Relaxed surfaces of IGaZnO6 (P42nm)

Miller indices refer to the conventional cell with roughly a = 4.6 Å, c = 9.0 Å. A slab's termination, or an adsorbate's site, needn't be the most stable one. Unless it was free, the lattice is the bulk crystal's, which may come from another functional.

A (110) slab (8 Ga, 8 I, 48 O and 8 Zn atoms), relaxed in r2SCAN+rVV10:
72
Lattice="6.4887 0 0 0 9.0139 0 0 0 27.7875" pbc="T T F"
O 0 0.064 7.121
O 3.244 3.087 7.74
O 3.244 5.962 7.811
I 0 0.027 8.873
O 1.283 4.452 8.889
I 3.244 4.469 8.896
O 5.206 4.452 8.889
O 1.32 7.606 8.939
O 5.169 7.606 8.939
O 1.235 1.507 9.052
O 5.254 1.507 9.052
Zn 3.244 1.576 9.147
Zn 0 6.012 9.054
Ga 0 3.029 9.193
Ga 3.244 7.368 9.209
O 3.244 3.183 10.325
O 3.244 5.826 10.281
O 3.244 8.954 10.341
O 0 8.952 10.831
O 0 3.13 11.076
O 0 5.936 11.073
O 2.031 1.443 12.246
O 4.458 1.443 12.246
Zn 0 1.452 12.235
Ga 0 7.557 12.203
O 1.976 7.632 12.24
O 4.512 7.632 12.24
I 3.244 0.002 12.268
Ga 3.244 3.044 12.259
I 0 4.521 12.338
O 1.875 4.474 12.329
O 4.614 4.474 12.329
Zn 3.244 5.987 12.279
O 0 6.003 13.495
O 0 3.102 13.572
O 0 8.966 13.629
O 3.244 3.102 14.216
O 3.244 8.966 14.158
O 3.244 6.003 14.293
I 3.244 4.521 15.45
I 0 0.002 15.519
O 1.213 1.443 15.542
O 5.276 1.443 15.542
Ga 0 3.044 15.529
O 1.37 4.474 15.458
O 5.119 4.474 15.458
Zn 0 5.987 15.509
O 1.268 7.632 15.547
O 5.221 7.632 15.547
Zn 3.244 1.452 15.553
Ga 3.244 7.557 15.585
O 3.244 3.13 16.711
O 3.244 5.936 16.714
O 3.244 8.952 16.957
O 0 8.954 17.447
O 0 3.183 17.463
O 0 5.826 17.507
Zn 0 1.576 18.641
Ga 3.244 3.029 18.594
Ga 0 7.368 18.578
O 2.01 1.507 18.736
O 4.479 1.507 18.736
Zn 3.244 6.012 18.734
O 1.924 7.606 18.848
O 4.565 7.606 18.848
I 3.244 0.027 18.914
I 0 4.469 18.891
O 1.961 4.452 18.898
O 4.527 4.452 18.898
O 0 3.087 20.048
O 0 5.962 19.976
O 3.244 0.064 20.667

A (110) slab (12 Ga, 12 I, 72 O and 12 Zn atoms), relaxed in r2SCAN+rVV10 with the first 36 atoms held:
108
Lattice="6.4887 0 0 0 9.0139 0 0 0 34.2763" pbc="T T F"
O 3.244 3.12 14.245
O 3.244 8.971 14.159
O 3.244 5.956 14.303
I 0 0 15.516
O 1.213 1.449 15.516
O 5.276 1.449 15.516
Zn 3.244 1.486 15.516
Ga 0 3.029 15.516
O 1.357 4.464 15.516
I 3.244 4.507 15.516
O 5.132 4.464 15.516
Zn 0 5.993 15.516
Ga 3.244 7.536 15.516
O 1.271 7.627 15.516
O 5.218 7.627 15.516
O 3.244 5.956 16.729
O 3.244 3.12 16.787
O 3.244 8.971 16.873
O 0 8.971 17.403
O 0 3.12 17.489
O 0 5.956 17.548
I 3.244 0 18.76
O 2.032 1.449 18.76
O 4.457 1.449 18.76
Zn 0 1.486 18.76
Ga 3.244 3.029 18.76
I 0 4.507 18.76
O 1.887 4.464 18.76
O 4.602 4.464 18.76
Zn 3.244 5.993 18.76
Ga 0 7.536 18.76
O 1.973 7.627 18.76
O 4.515 7.627 18.76
O 0 3.12 20.031
O 0 5.956 19.973
O 0 8.971 20.117
O 0 0.062 7.124
O 3.244 3.088 7.742
O 3.244 5.96 7.815
I 0 0.027 8.876
O 1.283 4.452 8.892
I 3.244 4.468 8.901
O 5.206 4.452 8.892
O 1.321 7.605 8.943
O 5.168 7.605 8.943
O 1.235 1.506 9.053
O 5.254 1.506 9.053
Zn 3.244 1.577 9.147
Zn 0 6.012 9.056
Ga 0 3.028 9.194
Ga 3.244 7.366 9.212
O 3.244 3.182 10.328
O 3.244 5.825 10.285
O 3.244 8.955 10.344
O 0 8.951 10.833
O 0 3.129 11.076
O 0 5.939 11.076
Zn 0 1.452 12.237
Ga 0 7.559 12.212
O 1.979 7.629 12.246
O 4.51 7.629 12.246
I 3.244 0.003 12.268
O 2.033 1.447 12.253
O 4.456 1.447 12.253
Ga 3.244 3.047 12.268
I 0 4.521 12.336
O 1.875 4.47 12.33
O 4.614 4.47 12.33
Zn 3.244 5.981 12.288
O 0 5.994 13.499
O 0 3.108 13.57
O 0 8.968 13.617
O 3.244 3.108 20.707
O 3.244 8.968 20.659
O 3.244 5.994 20.777
O 1.369 4.47 21.946
I 3.244 4.521 21.941
O 5.119 4.47 21.946
I 0 0.003 22.009
O 1.212 1.447 22.023
O 5.277 1.447 22.023
Zn 3.244 1.452 22.039
Ga 0 3.047 22.009
Zn 0 5.981 21.989
O 1.265 7.629 22.03
O 5.223 7.629 22.03
Ga 3.244 7.559 22.064
O 3.244 3.129 23.2
O 3.244 5.939 23.2
O 3.244 8.951 23.443
O 0 3.182 23.948
O 0 8.955 23.933
O 0 5.825 23.991
Zn 0 1.577 25.13
Ga 3.244 3.028 25.082
Ga 0 7.366 25.064
O 2.009 1.506 25.223
O 4.479 1.506 25.223
Zn 3.244 6.012 25.22
O 1.923 7.605 25.333
O 4.565 7.605 25.333
I 3.244 0.027 25.4
I 0 4.468 25.375
O 1.962 4.452 25.384
O 4.527 4.452 25.384
O 0 3.088 26.534
O 0 5.96 26.461
O 3.244 0.062 27.152
